Relaxed surfaces of Y6C3Te2 (C2/m)

Miller indices refer to the conventional cell with roughly a = 6.5 Å, b = 11.2 Å, c = 7.5 Å, beta = 107.0°. A slab's termination, or an adsorbate's site, needn't be the most stable one. Unless it was free, the lattice is the bulk crystal's, which may come from another functional.

A (001) slab (6 C, 4 Te and 12 Y atoms, net moment 1.7 μB), relaxed in r2SCAN:
22
Lattice="6.4903 0 0 3.2451 5.6261 0 0 0 29.4537" pbc="T T F"
Te 8.659 3.803 7.664
Y 3.187 1.965 9.906
Y 6.558 3.769 9.906
Y 9.675 5.563 9.947
C 4.286 0.002 11.164
C 7.581 1.938 11.169
C 4.31 3.737 11.164
Y 2.149 0.015 12.474
Y 5.391 1.892 12.475
Y 8.634 3.761 12.558
Te 3.241 1.862 14.727
Te 6.442 3.764 14.727
Y 7.539 1.865 16.896
Y 4.292 3.734 16.979
Y 7.534 5.612 16.979
C 5.372 1.89 18.29
C 8.592 3.688 18.285
C 5.396 5.624 18.29
Y 6.498 0.063 19.507
Y 3.125 1.857 19.548
Y 6.496 3.661 19.548
Te 7.514 1.824 21.789

A (001) slab (12 C, 8 Te and 24 Y atoms, net moment 3.9 μB), relaxed in r2SCAN with the first 16 atoms held:
44
Lattice="6.4949 0 0 0.0093 11.2442 0 0 0 27.2253" pbc="T T F"
Te 3.245 1.902 12.498
Te 6.476 3.766 12.498
Te 6.497 7.524 12.498
Te 3.233 9.388 12.498
Y 2.158 0.03 14.727
Y 2.146 3.769 14.727
Y 5.41 5.652 14.727
Y 5.398 9.391 14.727
Y 5.391 1.913 14.754
Y 2.149 7.535 14.754
C 4.277 0.01 16.037
C 1.102 1.925 16.037
C 4.316 3.778 16.037
C 1.034 5.632 16.037
C 4.354 7.547 16.037
C 1.073 9.4 16.037
Y 6.481 0.023 7.691
Y 3.236 1.895 7.659
Y 6.486 3.769 7.659
Y 3.238 5.645 7.691
Y 6.488 7.517 7.659
Y 3.244 9.392 7.659
C 2.175 0.022 8.958
C 5.391 1.914 8.959
C 2.144 3.752 8.96
C 5.426 5.644 8.96
C 2.148 7.535 8.959
C 5.396 9.372 8.959
Y 4.303 0.02 10.264
Y 1.08 1.908 10.264
Y 4.327 3.757 10.259
Y 1.058 5.643 10.264
Y 4.333 7.531 10.263
Y 1.085 9.38 10.26
Y 0.015 0.036 17.292
Y 3.278 5.53 17.438
Y 6.442 7.554 17.364
Y 3.282 9.431 17.382
Y 3.178 1.81 17.49
Y 0.013 3.893 17.472
Te 2.125 3.624 19.559
Te 5.325 6.031 19.568
Te 1.745 10.635 19.705
Te 4.843 10.898 19.726

A (131) slab (12 C, 8 Te and 24 Y atoms, net moment 2.3 μB), relaxed in r2SCAN:
44
Lattice="9.1032 0 0 4.6153 10.2533 0 0 0 24.1015" pbc="T T F"
Te 10.639 5.289 7.416
Te 12.328 8.974 7.417
Y 5.947 1.331 7.77
Y 7.504 4.894 7.768
Y 9.236 8.147 8.102
C 3.897 0.28 8.158
C 5.351 3.72 8.17
Y 4.529 6.148 8.224
C 6.938 7.13 8.168
Y 6.198 9.511 8.209
Y 3.055 2.714 8.257
Y 3.731 0.323 10.548
Te 6.755 1 10.58
Y 5.286 3.768 10.582
Te 8.332 4.486 10.57
Y 6.816 7.192 10.552
C 2.956 2.785 10.71
C 4.469 6.186 10.668
C 5.988 9.577 10.708
Y 12.803 8.559 10.836
Y 9.773 1.737 10.882
Y 11.298 5.173 10.856
Y 4.379 6.202 13.246
Y 5.904 9.638 13.22
Y 2.874 2.816 13.266
C 9.689 1.797 13.393
C 11.208 5.189 13.433
C 12.721 8.589 13.392
Te 4.306 0.122 13.522
Y 8.862 4.182 13.549
Te 7.345 6.889 13.531
Y 10.392 7.607 13.52
Y 7.331 0.798 13.554
Y 12.622 8.661 15.845
C 7.165 0.842 15.944
Y 9.479 1.864 15.892
C 8.739 4.244 15.933
Y 11.148 5.226 15.878
C 10.326 7.655 15.932
Y 6.441 3.228 15.999
Y 8.173 6.48 16.334
Y 9.73 10.044 16.332
Te 3.349 2.401 16.685
Te 5.039 6.085 16.685

A (10-1) slab (12 C, 8 Te and 24 Y atoms, net moment 2.3 μB), relaxed in r2SCAN:
44
Lattice="8.2857 0 0 0 11.2523 0 0 0 24.1461" pbc="T T F"
Te 2.27 2.002 7.433
Te 2.27 9.251 7.433
Y 4.93 3.682 7.792
Y 4.93 7.571 7.792
Y 4.775 0 8.085
Y 8.123 0 8.198
C 6.405 1.893 8.18
C 6.409 5.626 8.181
C 6.405 9.359 8.18
Y 8.138 3.764 8.28
Y 8.138 7.488 8.28
Y 6.534 1.846 10.562
Te 4.052 3.721 10.605
Y 6.517 5.626 10.604
Te 4.052 7.531 10.605
Y 6.534 9.407 10.562
C 8.281 0 10.673
C 8.245 3.716 10.729
C 8.245 7.536 10.729
Y 1.647 1.864 10.858
Y 1.592 5.626 10.924
Y 1.647 9.388 10.858
Y 0.095 0 13.222
Y 0.041 3.762 13.288
Y 0.041 7.49 13.288
C 1.728 1.91 13.417
C 1.728 9.342 13.417
Y 3.457 0 13.542
Te 5.922 1.905 13.541
C 1.693 5.626 13.473
Te 5.922 9.347 13.541
Y 3.439 3.781 13.584
Y 3.439 7.472 13.584
Y 1.836 1.862 15.866
Y 1.85 5.626 15.948
Y 1.836 9.39 15.866
C 3.564 0 15.965
C 3.568 3.733 15.967
C 3.568 7.519 15.967
Y 5.199 5.626 16.061
Y 5.043 1.944 16.354
Y 5.043 9.308 16.354
Te 7.704 3.625 16.713
Te 7.704 7.628 16.713
